Relaxed surfaces of Sr3Cs2Ti4O11F2 (Fmm2)

Miller indices refer to the conventional cell with roughly a = 38.5 Å, b = 5.6 Å, c = 5.6 Å. A slab's termination, or an adsorbate's site, needn't be the most stable one. Unless it was free, the lattice is the bulk crystal's, which may come from another functional.

A (100) slab with Cs2F2 beyond the crystal's formula (Cs4F4O11Sr3Ti4), relaxed in r2SCAN+rVV10:
26
Lattice="3.9455 0 0 -0.0131 3.9455 0 0 0 39.2883" pbc="T T F"
F 0.021 3.911 8.371
Cs 2 1.939 8.516
Cs 0.023 3.91 11.498
F 2.016 1.923 11.836
O 0.075 1.908 13.874
Ti 1.923 2.016 13.899
O 2.024 3.864 13.874
Sr 3.933 0.012 15.725
O 2.04 1.9 15.776
O 0.062 1.912 17.712
Ti 1.934 2.004 17.719
O 2.02 3.877 17.712
Sr 3.933 0.013 19.644
O 2.039 1.9 19.644
O 0.062 1.912 21.576
Ti 1.934 2.004 21.57
O 2.02 3.877 21.576
O 2.04 1.9 23.513
Sr 3.933 0.012 23.563
O 0.075 1.908 25.414
Ti 1.923 2.016 25.389
O 2.024 3.864 25.414
F 2.016 1.923 27.453
Cs 0.023 3.91 27.79
Cs 2 1.939 30.772
F 0.021 3.911 30.918

A (100) slab with Cs4F4O4 beyond the crystal's formula (Cs8F8O26Sr6Ti8), relaxed in r2SCAN+rVV10:
56
Lattice="3.9455 0 0 0.0263 7.8909 0 0 0 43.3352" pbc="T T F"
O 3.95 3.344 7.377
O 3.952 4.592 7.371
Cs 1.984 5.927 9.639
Cs 1.972 2.06 9.667
F 3.939 0.048 10.32
F 3.953 4.006 10.495
Cs 3.925 7.827 13.277
Cs 3.913 3.883 13.351
F 1.917 1.877 13.912
F 1.93 5.853 13.912
O 3.871 1.891 15.911
Ti 2.019 1.991 15.9
O 1.926 3.845 15.907
O 3.884 5.841 15.911
Ti 2.031 5.943 15.9
O 1.939 7.793 15.916
O 1.902 1.88 17.802
Sr 0.021 3.935 17.763
O 1.915 5.82 17.802
Sr 0.034 7.88 17.766
O 3.88 1.891 19.738
Ti 2.003 1.977 19.737
O 1.923 3.856 19.741
O 3.894 5.836 19.737
Ti 2.016 5.922 19.736
O 1.936 7.801 19.735
O 1.903 1.875 21.668
Sr 0.018 3.932 21.668
O 1.916 5.827 21.668
Sr 0.031 7.877 21.668
O 3.88 1.891 23.598
Ti 2.003 1.977 23.599
O 1.923 3.856 23.595
O 3.893 5.836 23.598
Ti 2.016 5.922 23.599
O 1.936 7.801 23.601
O 1.901 1.881 25.534
O 1.915 5.82 25.534
Sr 0.021 3.934 25.572
Sr 0.034 7.88 25.57
O 3.87 1.891 27.425
Ti 2.02 1.99 27.435
O 1.925 3.845 27.429
O 3.884 5.841 27.425
Ti 2.032 5.942 27.435
O 1.938 7.793 27.419
F 1.916 1.876 29.424
F 1.929 5.855 29.424
Cs 3.913 3.883 29.98
Cs 3.924 7.826 30.061
F 3.92 4.002 32.834
F 3.906 0.043 33.026
Cs 1.896 2.06 33.669
Cs 1.995 5.918 33.697
O 3.43 3.584 35.948
O 0.473 4.346 35.957

A (100) slab with Cs4F4O4 beyond the crystal's formula (Cs8F8O26Sr6Ti8), relaxed in r2SCAN+rVV10:
56
Lattice="3.9455 0 0 0.0263 7.8909 0 0 0 43.3352" pbc="T T F"
O 3.918 3.577 7.421
O 3.921 4.827 7.397
Cs 1.952 6.223 9.622
Cs 1.94 2.36 9.724
F 3.906 0.347 10.346
F 3.918 4.341 10.538
Cs 3.932 7.749 13.267
Cs 3.92 3.811 13.351
F 1.923 1.8 13.911
F 1.936 5.778 13.916
O 3.877 1.814 15.913
Ti 2.027 1.915 15.898
O 1.933 3.767 15.908
O 3.89 5.764 15.915
Ti 2.04 5.868 15.899
O 1.946 7.716 15.92
O 1.908 1.805 17.804
Sr 0.026 3.857 17.756
O 1.921 5.742 17.805
Sr 0.039 7.803 17.759
O 3.887 1.815 19.74
Ti 2.005 1.898 19.735
O 1.93 3.78 19.744
Ti 2.018 5.843 19.735
O 3.9 5.761 19.74
O 1.943 7.725 19.736
O 1.91 1.798 21.668
Sr 0.021 3.853 21.668
O 1.922 5.751 21.668
Sr 0.034 7.798 21.668
O 3.887 1.815 23.596
Ti 2.005 1.898 23.601
O 1.929 3.779 23.592
Ti 2.018 5.843 23.602
O 3.9 5.761 23.596
O 1.943 7.725 23.601
O 1.908 1.805 25.532
O 1.921 5.741 25.532
Sr 0.026 3.856 25.58
Sr 0.039 7.803 25.577
O 3.876 1.813 27.423
Ti 2.027 1.914 27.439
O 1.932 3.767 27.429
O 3.89 5.764 27.422
Ti 2.039 5.868 27.437
O 1.945 7.716 27.415
F 1.922 1.798 29.425
F 1.935 5.78 29.42
Cs 3.919 3.811 29.98
Cs 3.93 7.749 30.073
F 3.892 4.349 32.787
F 3.875 0.345 33.002
Cs 1.865 2.368 33.61
Cs 1.97 6.218 33.717
O 3.47 3.775 35.89
O 0.488 4.57 35.935

A (100) slab with Cs4F4O4 beyond the crystal's formula (Cs8F8O26Sr6Ti8, net moment 3.6 μB), relaxed in r2SCAN+rVV10:
56
Lattice="3.9455 0 0 0.0263 7.8909 0 0 0 43.3352" pbc="T T F"
O 3.922 4.089 7.372
O 3.919 2.89 7.639
Cs 1.954 5.944 9.596
F 3.934 7.869 10.345
Cs 1.941 2.039 10.351
F 3.92 4.109 10.495
Cs 3.917 3.947 13.438
Cs 3.929 7.842 13.391
F 1.922 1.926 13.866
F 1.934 5.887 13.909
O 3.87 1.925 15.891
Ti 2.019 2.028 15.902
O 1.923 3.879 15.898
O 3.883 5.876 15.911
Ti 2.031 5.979 15.916
O 1.935 7.83 15.904
Sr 0.009 0.03 17.758
O 1.904 1.918 17.793
Sr 0.022 3.97 17.757
O 1.914 5.858 17.802
O 3.882 1.93 19.732
Ti 2.005 2.017 19.737
O 1.924 3.893 19.736
O 3.894 5.875 19.737
Ti 2.018 5.963 19.74
O 1.937 7.84 19.733
Sr 0.008 0.027 21.667
O 1.905 1.915 21.666
Sr 0.021 3.972 21.667
O 1.916 5.863 21.666
O 3.882 1.93 23.599
Ti 2.005 2.017 23.596
O 1.924 3.893 23.596
O 3.894 5.875 23.596
Ti 2.018 5.963 23.594
O 1.937 7.84 23.599
O 1.904 1.918 25.538
O 1.914 5.858 25.53
Sr 0.009 0.03 25.575
Sr 0.022 3.971 25.576
O 3.87 1.925 27.439
Ti 2.02 2.028 27.43
O 1.923 3.88 27.433
O 3.883 5.877 27.422
Ti 2.032 5.98 27.419
O 1.936 7.83 27.427
F 1.934 5.889 29.424
F 1.922 1.925 29.462
Cs 3.917 3.944 29.897
Cs 3.93 7.846 29.951
F 3.933 4.122 32.827
F 3.947 7.889 32.994
Cs 1.939 2.06 33.054
Cs 1.98 5.954 33.724
O 3.526 3.105 35.759
O 0.455 3.955 35.912

A (100) slab with Cs4F4O6 beyond the crystal's formula (Cs8F8O28Sr6Ti8), relaxed in r2SCAN+rVV10:
58
Lattice="5.5705 0 0 0 5.589 0 0 0 47.1462" pbc="T T F"
O 5.204 5.42 9.061
O 4.362 0.806 9.156
O 0.868 0.116 9.302
Cs 0.021 2.782 11.38
Cs 2.76 5.58 11.75
F 5.54 0.004 12.328
F 2.803 2.789 12.312
Cs 2.815 2.686 15.199
Cs 0.024 5.478 15.204
F 0.03 2.66 15.822
F 2.81 5.457 15.816
Ti 2.812 0.014 17.8
O 1.435 1.252 17.821
O 4.189 1.252 17.818
Ti 0.028 2.808 17.8
O 1.405 4.047 17.82
O 4.22 4.047 17.817
O 0.028 2.639 19.709
Sr 2.812 2.759 19.661
O 2.812 5.435 19.709
Sr 0.028 5.554 19.661
O 1.427 1.258 21.645
O 4.2 1.256 21.644
Ti 0.027 2.777 21.638
O 1.413 4.053 21.645
O 4.21 4.051 21.643
Ti 2.813 5.572 21.639
O 0.026 2.642 23.573
Sr 2.813 2.752 23.573
O 2.814 5.435 23.573
Sr 0.027 5.546 23.573
O 1.427 1.258 25.501
O 4.2 1.256 25.502
Ti 0.027 2.777 25.508
O 1.413 4.053 25.501
O 4.21 4.051 25.503
Ti 2.813 5.572 25.508
O 0.028 2.639 27.437
O 2.812 5.435 27.437
Sr 2.812 2.759 27.486
Sr 0.028 5.554 27.485
Ti 2.812 0.014 29.346
O 1.435 1.252 29.326
O 4.189 1.252 29.328
Ti 0.028 2.808 29.346
O 1.405 4.047 29.326
O 4.22 4.047 29.329
F 0.03 2.66 31.324
F 2.81 5.457 31.331
Cs 2.815 2.686 31.948
Cs 0.024 5.478 31.942
F 5.54 0.004 34.818
F 2.803 2.789 34.835
Cs 2.76 5.58 35.396
Cs 0.021 2.782 35.766
O 0.868 0.116 37.844
O 4.362 0.806 37.991
O 5.204 5.42 38.085
